Relaxed structures from a DFT study of CH3C adsorbed on Si-terminated NbSi2(10-12)

They can include metastable forms and reference structures, such as a clean host or a free molecule. Learned potentials proposed many of the starting structures, and made any amorphous part.

A slab (C2H3Nb27Si60), relaxed in rev-vdW-DF2 with the first 45 atoms held:
92
Lattice="14.3393 0 0 -4.658 10.7008 0 0 0 22.5" pbc="T T F"
Si 10.837 1.617 6
Si 6.56 2.243 6.037
Si -0.275 5.184 6
Si 9.787 5.81 6.037
Si 2.952 8.751 6
Si -1.325 9.377 6.037
Si 13.782 0.504 6.487
Si 2.67 4.071 6.487
Si 5.897 7.638 6.487
Nb 8.364 0.541 6.881
Si 4.105 1.081 6.863
Nb 11.592 4.108 6.881
Si 7.332 4.648 6.863
Nb 0.479 7.674 6.881
Si 10.559 8.215 6.863
Nb 0.284 2.986 7.313
Nb 3.511 6.553 7.313
Nb 6.738 10.12 7.313
Nb 1.702 0.082 7.744
Nb 4.929 3.648 7.744
Nb 8.156 7.215 7.744
Si 9.119 3.031 7.763
Si -1.993 6.598 7.763
Si 1.234 10.165 7.763
Si 12.238 1.901 8.138
Si 1.126 5.468 8.138
Si 4.353 9.035 8.138
Si 6.803 2.023 8.588
Si 2.526 2.649 8.626
Si 10.03 5.59 8.588
Si 5.753 6.216 8.626
Si -1.082 9.157 8.588
Si 8.981 9.783 8.626
Si 9.748 0.911 9.076
Si -1.364 4.478 9.076
Si 1.863 8.045 9.076
Nb 4.331 0.947 9.47
Si 0.071 1.487 9.451
Nb 7.558 4.514 9.47
Si 3.298 5.054 9.451
Nb 10.785 8.081 9.47
Si 6.525 8.621 9.451
Nb 10.589 3.393 9.901
Nb -0.523 6.96 9.901
Nb 2.704 10.526 9.901
Nb 12.003 0.49 10.328
Si 5.09 3.426 10.319
Nb 0.898 4.07 10.307
Si 8.317 6.998 10.325
Nb 4.109 7.632 10.305
Si -2.805 10.554 10.32
Si 8.221 2.299 10.707
Si 11.452 5.86 10.711
Si 0.334 9.431 10.706
Si 2.731 2.432 11.246
Si 12.84 3.05 11.152
Si 1.72 6.619 11.158
Si 9.193 9.558 11.239
Si 4.94 10.183 11.203
Si 5.935 6.009 11.258
Si 5.697 1.328 11.706
Si 8.921 4.893 11.715
Si -2.183 8.455 11.708
Nb 0.323 1.387 12.042
Nb 3.527 4.948 12.044
Nb 6.755 8.532 12.053
Si 10.414 1.933 12.18
Si -0.648 5.492 12.221
Si 2.506 9.034 12.16
Nb 3.357 0.197 12.404
Nb 6.578 3.774 12.402
Nb 9.825 7.324 12.411
Nb 7.943 0.898 12.862
Si 1.177 3.914 12.932
Nb 11.19 4.46 12.869
Si 4.354 7.499 12.95
Nb 0.07 8.031 12.865
Si 12.353 0.482 12.952
Si 4.189 2.635 13.212
Si 7.405 6.198 13.206
Si -3.669 9.777 13.203
Si -1.175 2.994 13.572
Si 8.908 3.305 13.624
Si 1.897 6.396 13.578
Si -2.201 6.868 13.617
Si 1.029 10.436 13.619
Si 5.024 9.859 13.675
C 6.895 9.863 13.951
H 8.495 9.232 15.286
C 7.415 9.45 15.323
H 6.912 8.537 15.683
H 7.255 10.241 16.075

A slab (C2H3Nb27Si60), relaxed in rev-vdW-DF2 with the first 45 atoms held:
92
Lattice="14.3393 0 0 -4.658 10.7008 0 0 0 22.5" pbc="T T F"
Si 10.837 1.617 6
Si 6.56 2.243 6.037
Si -0.275 5.184 6
Si 9.787 5.81 6.037
Si 2.952 8.751 6
Si -1.325 9.377 6.037
Si 13.782 0.504 6.487
Si 2.67 4.071 6.487
Si 5.897 7.638 6.487
Nb 8.364 0.541 6.881
Si 4.105 1.081 6.863
Nb 11.592 4.108 6.881
Si 7.332 4.648 6.863
Nb 0.479 7.674 6.881
Si 10.559 8.215 6.863
Nb 0.284 2.986 7.313
Nb 3.511 6.553 7.313
Nb 6.738 10.12 7.313
Nb 1.702 0.082 7.744
Nb 4.929 3.648 7.744
Nb 8.156 7.215 7.744
Si 9.119 3.031 7.763
Si -1.993 6.598 7.763
Si 1.234 10.165 7.763
Si 12.238 1.901 8.138
Si 1.126 5.468 8.138
Si 4.353 9.035 8.138
Si 6.803 2.023 8.588
Si 2.526 2.649 8.626
Si 10.03 5.59 8.588
Si 5.753 6.216 8.626
Si -1.082 9.157 8.588
Si 8.981 9.783 8.626
Si 9.748 0.911 9.076
Si -1.364 4.478 9.076
Si 1.863 8.045 9.076
Nb 4.331 0.947 9.47
Si 0.071 1.487 9.451
Nb 7.558 4.514 9.47
Si 3.298 5.054 9.451
Nb 10.785 8.081 9.47
Si 6.525 8.621 9.451
Nb 10.589 3.393 9.901
Nb -0.523 6.96 9.901
Nb 2.704 10.526 9.901
Nb 12 0.485 10.294
Si 5.087 3.422 10.324
Nb 0.898 4.057 10.305
Si 8.31 6.991 10.323
Nb 4.124 7.626 10.309
Si -2.799 10.56 10.341
Si 8.219 2.303 10.71
Si 11.45 5.866 10.704
Si 0.346 9.421 10.704
Si 2.757 2.437 11.222
Si 12.847 3.033 11.16
Si 5.952 5.994 11.248
Si 1.724 6.627 11.173
Si 4.952 10.2 11.179
Si 9.201 9.578 11.259
Si 5.707 1.31 11.711
Si 8.939 4.882 11.704
Si -2.178 8.466 11.693
Nb 3.537 4.949 12.042
Nb 6.768 8.518 12.04
Nb 0.343 1.351 12.094
Si 10.466 1.898 12.214
Si -0.65 5.473 12.207
Si 2.572 9.039 12.215
Nb 6.586 3.765 12.405
Nb 9.818 7.313 12.411
Nb 3.316 0.221 12.471
Si 12.256 0.245 12.92
Nb 7.965 0.887 12.862
Si 1.119 3.855 12.931
Nb 11.203 4.449 12.854
Si 4.378 7.364 12.946
Nb 0.081 8.031 12.861
Si 4.238 2.645 13.209
Si 7.424 6.192 13.198
Si -3.754 9.592 13.346
Si 12.882 2.654 13.577
Si 8.925 3.292 13.602
Si 1.728 6.215 13.579
Si -2.175 6.842 13.612
Si 4.922 9.736 13.573
Si 1.03 10.432 13.618
C 1.591 0.527 13.811
C 1.612 1.056 15.232
H 1.96 2.104 15.239
H 0.611 1.036 15.7
H 2.297 0.48 15.875

A slab (C2H3Nb27Si60), relaxed in rev-vdW-DF2 with the first 45 atoms held:
92
Lattice="14.3393 0 0 -4.658 10.7008 0 0 0 22.5" pbc="T T F"
Si 10.837 1.617 6
Si 6.56 2.243 6.037
Si -0.275 5.184 6
Si 9.787 5.81 6.037
Si 2.952 8.751 6
Si -1.325 9.377 6.037
Si 13.782 0.504 6.487
Si 2.67 4.071 6.487
Si 5.897 7.638 6.487
Nb 8.364 0.541 6.881
Si 4.105 1.081 6.863
Nb 11.592 4.108 6.881
Si 7.332 4.648 6.863
Nb 0.479 7.674 6.881
Si 10.559 8.215 6.863
Nb 0.284 2.986 7.313
Nb 3.511 6.553 7.313
Nb 6.738 10.12 7.313
Nb 1.702 0.082 7.744
Nb 4.929 3.648 7.744
Nb 8.156 7.215 7.744
Si 9.119 3.031 7.763
Si -1.993 6.598 7.763
Si 1.234 10.165 7.763
Si 12.238 1.901 8.138
Si 1.126 5.468 8.138
Si 4.353 9.035 8.138
Si 6.803 2.023 8.588
Si 2.526 2.649 8.626
Si 10.03 5.59 8.588
Si 5.753 6.216 8.626
Si -1.082 9.157 8.588
Si 8.981 9.783 8.626
Si 9.748 0.911 9.076
Si -1.364 4.478 9.076
Si 1.863 8.045 9.076
Nb 4.331 0.947 9.47
Si 0.071 1.487 9.451
Nb 7.558 4.514 9.47
Si 3.298 5.054 9.451
Nb 10.785 8.081 9.47
Si 6.525 8.621 9.451
Nb 10.589 3.393 9.901
Nb -0.523 6.96 9.901
Nb 2.704 10.526 9.901
Nb 12.007 0.499 10.311
Si 5.086 3.423 10.32
Nb 0.891 4.061 10.311
Si 8.308 7 10.324
Nb 4.124 7.636 10.34
Si -2.8 10.555 10.323
Si 8.217 2.302 10.7
Si 11.457 5.869 10.71
Si 0.34 9.433 10.714
Si 2.708 2.418 11.249
Si 12.839 3.07 11.175
Si 1.711 6.627 11.172
Si 4.942 10.174 11.221
Si 5.937 5.986 11.259
Si 9.165 9.557 11.253
Si 5.698 1.329 11.718
Si 8.959 4.861 11.674
Si -2.176 8.464 11.711
Nb 0.292 1.372 12.049
Nb 3.519 4.935 12.027
Nb 6.754 8.488 12.058
Si 10.447 1.951 12.172
Si -0.664 5.472 12.208
Si 2.544 9.075 12.193
Nb 3.353 0.204 12.412
Nb 6.585 3.766 12.41
Nb 9.825 7.327 12.403
Nb 7.973 0.914 12.848
Si 12.192 0.3 12.947
Si 1.142 3.808 12.946
Nb 11.191 4.468 12.87
Nb 0.082 8.02 12.867
Si 4.183 7.335 12.986
Si 7.51 6.177 13.148
Si 4.179 2.636 13.2
Si -3.706 9.761 13.206
Si 12.841 2.662 13.581
Si 8.914 3.316 13.621
Si 1.726 6.177 13.576
Si -2.189 6.875 13.611
Si 1.039 10.452 13.621
Si 5.202 10.029 13.681
C 5.434 8.198 14.028
C 5.841 7.74 15.424
H 6.009 6.651 15.474
H 6.771 8.232 15.753
H 5.057 7.983 16.161
